Relaxed structures from a DFT study of SiBr3N(CH3)2 adsorbed on Si-terminated TiSi(210) (axes b < c < a)

They can include metastable forms and reference structures, such as a clean host or a free molecule. Learned potentials proposed many of the starting structures, and made any amorphous part.

A slab (Br3C2H6NSi33Ti32), relaxed in rev-vdW-DF2 with the first 36 atoms held:
77
Lattice="10.9641 0 0 -4.5495 8.8918 0 0 0 27.5" pbc="T T F"
Si -0.157 1.901 6
Si 4.657 3.206 6
Si -2.432 6.347 6
Si 2.382 7.652 6
Ti 2.087 3.151 6.142
Ti 6.984 4.295 6.142
Ti -0.188 7.597 6.142
Ti 4.709 8.741 6.142
Ti 1.447 0.019 6.636
Ti 6.344 1.162 6.636
Ti -0.828 4.465 6.636
Ti 4.069 5.608 6.636
Si 3.774 1.107 6.778
Si 8.588 2.413 6.778
Si 1.499 5.553 6.778
Si 6.313 6.859 6.778
Si 8.401 0.67 8.426
Si 2.251 1.975 8.426
Si 6.126 5.116 8.426
Si -0.024 6.421 8.426
Ti -0.319 1.92 8.568
Ti 4.578 3.064 8.568
Ti -2.594 6.366 8.568
Ti 2.303 7.51 8.568
Ti 7.73 3.234 9.062
Ti 1.663 4.377 9.062
Ti 5.455 7.68 9.062
Ti -0.612 8.823 9.062
Si 6.182 1.181 9.204
Si -0.907 4.322 9.204
Si 3.907 5.627 9.204
Si -3.182 8.768 9.204
Si -0.155 0.744 10.852
Si 3.72 3.885 10.852
Si -2.43 5.19 10.852
Si 1.445 8.331 10.852
Ti 8.23 0.696 11.036
Ti 2.174 1.819 11.033
Ti 5.955 5.143 11.036
Ti -0.101 6.267 11.046
Ti 5.318 2.001 11.493
Ti -0.748 3.139 11.512
Ti 3.041 6.444 11.51
Ti -3.021 7.59 11.506
Si 7.621 3.137 11.622
Si 1.523 4.339 11.629
Si 5.344 7.584 11.625
Si -0.757 8.795 11.651
Ti 1.323 8.345 13.347
Ti -0.215 0.621 13.352
Ti 3.597 3.91 13.362
Ti -2.479 5.064 13.353
Si 1.315 2.71 13.511
Si 6.187 3.914 13.517
Si -0.964 7.159 13.528
Si 3.905 8.364 13.531
Ti 7.878 1.905 13.761
Ti 0.666 5.263 13.77
Ti 5.585 6.341 13.761
Ti 2.951 0.815 13.87
Si 5.262 1.818 14.133
Si -0.923 3.175 14.193
Si 2.96 6.282 14.183
Si -3.223 7.593 14.163
H 7.546 1.785 16.351
H 1.951 8.476 16.486
Br 2.614 0.75 16.608
H 6.762 3.197 17.119
Br 4.03 4.092 17.119
C 6.977 2.13 17.245
N 5.759 1.348 17.371
C 1.454 8.8 17.421
H 0.513 8.24 17.515
Si 4.218 1.966 17.713
H 7.638 1.99 18.119
H 2.105 8.54 18.273
Br 3.623 1.731 19.856

A slab (Br3C2H6NSi33Ti32), relaxed in rev-vdW-DF2 with the first 36 atoms held:
77
Lattice="10.9641 0 0 -4.5495 8.8918 0 0 0 27.5" pbc="T T F"
Si -0.157 1.901 6
Si 4.657 3.206 6
Si -2.432 6.347 6
Si 2.382 7.652 6
Ti 2.087 3.151 6.142
Ti 6.984 4.295 6.142
Ti -0.188 7.597 6.142
Ti 4.709 8.741 6.142
Ti 1.447 0.019 6.636
Ti 6.344 1.162 6.636
Ti -0.828 4.465 6.636
Ti 4.069 5.608 6.636
Si 3.774 1.107 6.778
Si 8.588 2.413 6.778
Si 1.499 5.553 6.778
Si 6.313 6.859 6.778
Si 8.401 0.67 8.426
Si 2.251 1.975 8.426
Si 6.126 5.116 8.426
Si -0.024 6.421 8.426
Ti -0.319 1.92 8.568
Ti 4.578 3.064 8.568
Ti -2.594 6.366 8.568
Ti 2.303 7.51 8.568
Ti 7.73 3.234 9.062
Ti 1.663 4.377 9.062
Ti 5.455 7.68 9.062
Ti -0.612 8.823 9.062
Si 6.182 1.181 9.204
Si -0.907 4.322 9.204
Si 3.907 5.627 9.204
Si -3.182 8.768 9.204
Si -0.155 0.744 10.852
Si 3.72 3.885 10.852
Si -2.43 5.19 10.852
Si 1.445 8.331 10.852
Ti 8.23 0.696 11.036
Ti 2.174 1.819 11.033
Ti 5.955 5.143 11.036
Ti -0.101 6.267 11.046
Ti 5.318 2.001 11.493
Ti -0.748 3.139 11.512
Ti 3.041 6.444 11.51
Ti -3.021 7.59 11.507
Si 7.621 3.137 11.622
Si 1.523 4.339 11.629
Si 5.344 7.584 11.625
Si -0.757 8.795 11.651
Ti 1.323 8.345 13.347
Ti -0.214 0.621 13.352
Ti 3.597 3.91 13.362
Ti -2.478 5.065 13.353
Si 1.315 2.71 13.512
Si 6.187 3.914 13.517
Si -0.963 7.16 13.528
Si 3.905 8.364 13.531
Ti 7.878 1.905 13.761
Ti 0.666 5.263 13.77
Ti 5.585 6.342 13.761
Ti 2.952 0.815 13.87
Si 5.262 1.819 14.133
Si -0.923 3.175 14.193
Si 2.96 6.283 14.183
Si -3.223 7.593 14.163
H 7.546 1.797 16.343
H 1.958 8.484 16.494
Br 2.619 0.748 16.609
H 6.758 3.211 17.103
Br 4.024 4.096 17.116
C 6.978 2.145 17.236
N 5.764 1.36 17.372
C 1.464 8.812 17.429
H 0.526 8.249 17.532
Si 4.219 1.971 17.712
H 7.642 2.014 18.109
H 2.12 8.561 18.281
Br 3.626 1.734 19.855

A slab (Br3C2H6NSi33Ti32), relaxed in rev-vdW-DF2 with the first 36 atoms held:
77
Lattice="10.9641 0 0 -4.5495 8.8918 0 0 0 27.5" pbc="T T F"
Si -0.157 1.901 6
Si 4.657 3.206 6
Si -2.432 6.347 6
Si 2.382 7.652 6
Ti 2.087 3.151 6.142
Ti 6.984 4.295 6.142
Ti -0.188 7.597 6.142
Ti 4.709 8.741 6.142
Ti 1.447 0.019 6.636
Ti 6.344 1.162 6.636
Ti -0.828 4.465 6.636
Ti 4.069 5.608 6.636
Si 3.774 1.107 6.778
Si 8.588 2.413 6.778
Si 1.499 5.553 6.778
Si 6.313 6.859 6.778
Si 8.401 0.67 8.426
Si 2.251 1.975 8.426
Si 6.126 5.116 8.426
Si -0.024 6.421 8.426
Ti -0.319 1.92 8.568
Ti 4.578 3.064 8.568
Ti -2.594 6.366 8.568
Ti 2.303 7.51 8.568
Ti 7.73 3.234 9.062
Ti 1.663 4.377 9.062
Ti 5.455 7.68 9.062
Ti -0.612 8.823 9.062
Si 6.182 1.181 9.204
Si -0.907 4.322 9.204
Si 3.907 5.627 9.204
Si -3.182 8.768 9.204
Si -0.155 0.744 10.852
Si 3.72 3.885 10.852
Si -2.43 5.19 10.852
Si 1.445 8.331 10.852
Ti 8.23 0.704 11.036
Ti 2.172 1.824 11.036
Ti 5.956 5.138 11.046
Ti -0.103 6.27 11.034
Ti 5.323 2.005 11.517
Ti -0.749 3.141 11.502
Ti 3.044 6.446 11.495
Ti -3.022 7.586 11.499
Si 1.519 4.346 11.619
Si 5.352 7.577 11.642
Si -0.756 8.794 11.616
Si 7.621 3.137 11.666
Ti 1.302 8.37 13.344
Ti -0.215 0.643 13.351
Ti 3.587 3.932 13.353
Ti -2.492 5.095 13.356
Si 1.31 2.732 13.525
Si -0.965 7.18 13.52
Si 3.887 8.369 13.457
Si 6.176 3.945 13.557
Ti 2.941 0.834 13.752
Ti 0.654 5.278 13.751
Ti 7.875 1.893 13.87
Ti 5.582 6.392 13.853
Si 2.926 6.298 14.145
Si -3.196 7.651 14.149
Si 5.219 1.854 14.193
Si -0.933 3.208 14.158
Br 7.79 1.02 16.643
H 2.112 0.788 16.8
H 0.795 2.812 16.841
Br 5.271 6.761 16.834
H -3.167 8.113 17.222
N 0.065 0.885 17.26
H -0.919 2.767 17.31
C 1.386 0.29 17.468
C 0.067 2.33 17.515
Si 9.609 0.001 17.551
H 1.728 0.423 18.511
H 0.349 2.551 18.561
Br 4.536 8.689 19.72

A slab (Br3C2H6NSi33Ti32), relaxed in rev-vdW-DF2 with the first 36 atoms held:
77
Lattice="10.9641 0 0 -4.5495 8.8918 0 0 0 27.5" pbc="T T F"
Si -0.157 1.901 6
Si 4.657 3.206 6
Si -2.432 6.347 6
Si 2.382 7.652 6
Ti 2.087 3.151 6.142
Ti 6.984 4.295 6.142
Ti -0.188 7.597 6.142
Ti 4.709 8.741 6.142
Ti 1.447 0.019 6.636
Ti 6.344 1.162 6.636
Ti -0.828 4.465 6.636
Ti 4.069 5.608 6.636
Si 3.774 1.107 6.778
Si 8.588 2.413 6.778
Si 1.499 5.553 6.778
Si 6.313 6.859 6.778
Si 8.401 0.67 8.426
Si 2.251 1.975 8.426
Si 6.126 5.116 8.426
Si -0.024 6.421 8.426
Ti -0.319 1.92 8.568
Ti 4.578 3.064 8.568
Ti -2.594 6.366 8.568
Ti 2.303 7.51 8.568
Ti 7.73 3.234 9.062
Ti 1.663 4.377 9.062
Ti 5.455 7.68 9.062
Ti -0.612 8.823 9.062
Si 6.182 1.181 9.204
Si -0.907 4.322 9.204
Si 3.907 5.627 9.204
Si -3.182 8.768 9.204
Si -0.155 0.744 10.852
Si 3.72 3.885 10.852
Si -2.43 5.19 10.852
Si 1.445 8.331 10.852
Ti 8.23 0.694 11.038
Ti 2.173 1.818 11.036
Ti 5.954 5.141 11.036
Ti -0.099 6.266 11.043
Ti 5.316 1.999 11.51
Ti -0.747 3.139 11.502
Ti 3.044 6.441 11.516
Ti -3.017 7.591 11.489
Si 7.62 3.136 11.62
Si 1.523 4.337 11.628
Si 5.346 7.583 11.629
Si -0.756 8.797 11.653
Ti -2.488 5.072 13.341
Ti -0.218 0.621 13.365
Ti 3.595 3.907 13.353
Ti 1.325 8.344 13.355
Si 1.315 2.706 13.523
Si 6.184 3.911 13.518
Si -0.96 7.155 13.518
Si 3.905 8.354 13.533
Ti 7.873 1.9 13.754
Ti 0.671 5.262 13.768
Ti 5.592 6.333 13.767
Ti 2.946 0.804 13.878
Si -3.216 7.599 14.118
Si 5.266 1.825 14.177
Si -0.935 3.19 14.164
Si 2.964 6.27 14.199
H 6.369 5.694 16.129
H -2.193 5.519 16.548
Br 3.056 0.775 16.665
H 5.433 7.067 16.835
Br 10.401 0.919 17.049
C 6.249 6.357 17.018
N -3.458 7.045 17.273
C -2.322 6.142 17.452
H -1.391 6.708 17.605
Si -3.31 8.688 17.669
H 5.966 5.706 17.866
H -2.477 5.479 18.322
Br 1.659 0.133 19.838

A slab (Br3C2H6NSi33Ti32), relaxed in rev-vdW-DF2 with the first 36 atoms held:
77
Lattice="10.9641 0 0 -4.5495 8.8918 0 0 0 27.5" pbc="T T F"
Si -0.157 1.901 6
Si 4.657 3.206 6
Si -2.432 6.347 6
Si 2.382 7.652 6
Ti 2.087 3.151 6.142
Ti 6.984 4.295 6.142
Ti -0.188 7.597 6.142
Ti 4.709 8.741 6.142
Ti 1.447 0.019 6.636
Ti 6.344 1.162 6.636
Ti -0.828 4.465 6.636
Ti 4.069 5.608 6.636
Si 3.774 1.107 6.778
Si 8.588 2.413 6.778
Si 1.499 5.553 6.778
Si 6.313 6.859 6.778
Si 8.401 0.67 8.426
Si 2.251 1.975 8.426
Si 6.126 5.116 8.426
Si -0.024 6.421 8.426
Ti -0.319 1.92 8.568
Ti 4.578 3.064 8.568
Ti -2.594 6.366 8.568
Ti 2.303 7.51 8.568
Ti 7.73 3.234 9.062
Ti 1.663 4.377 9.062
Ti 5.455 7.68 9.062
Ti -0.612 8.823 9.062
Si 6.182 1.181 9.204
Si -0.907 4.322 9.204
Si 3.907 5.627 9.204
Si -3.182 8.768 9.204
Si -0.155 0.744 10.852
Si 3.72 3.885 10.852
Si -2.43 5.19 10.852
Si 1.445 8.331 10.852
Ti 8.227 0.7 11.032
Ti 2.173 1.822 11.032
Ti 5.958 5.141 11.049
Ti -0.103 6.27 11.038
Ti 5.326 2 11.496
Ti -0.743 3.139 11.487
Ti 3.043 6.451 11.513
Ti -3.027 7.588 11.51
Si 1.52 4.349 11.615
Si 5.342 7.589 11.628
Si -0.758 8.79 11.619
Si 7.631 3.125 11.683
Ti -0.213 0.642 13.342
Ti 3.586 3.931 13.345
Ti 1.301 8.366 13.345
Ti -2.499 5.087 13.379
Si 1.318 2.732 13.512
Si 6.168 3.928 13.529
Si -0.974 7.174 13.533
Si 3.889 8.39 13.5
Ti 2.924 0.824 13.753
Ti 0.671 5.281 13.752
Ti 5.583 6.36 13.769
Ti 7.851 1.925 13.967
Si 5.195 1.843 14.135
Si -0.914 3.2 14.114
Si 2.961 6.298 14.19
Si -3.222 7.645 14.184
H 9.624 0.52 16.276
H 2.798 8.572 16.346
N 7.899 1.713 16.584
H 5.981 0.76 16.708
H -0.981 2.188 16.785
C 7.03 0.546 16.945
C 9.306 1.338 16.94
Br -2.411 4.954 16.926
Br 5.246 3.585 17.295
Si 7.404 3.153 17.507
H 7.132 0.298 18.016
H 9.366 0.997 17.988
Br 7.786 2.787 19.681
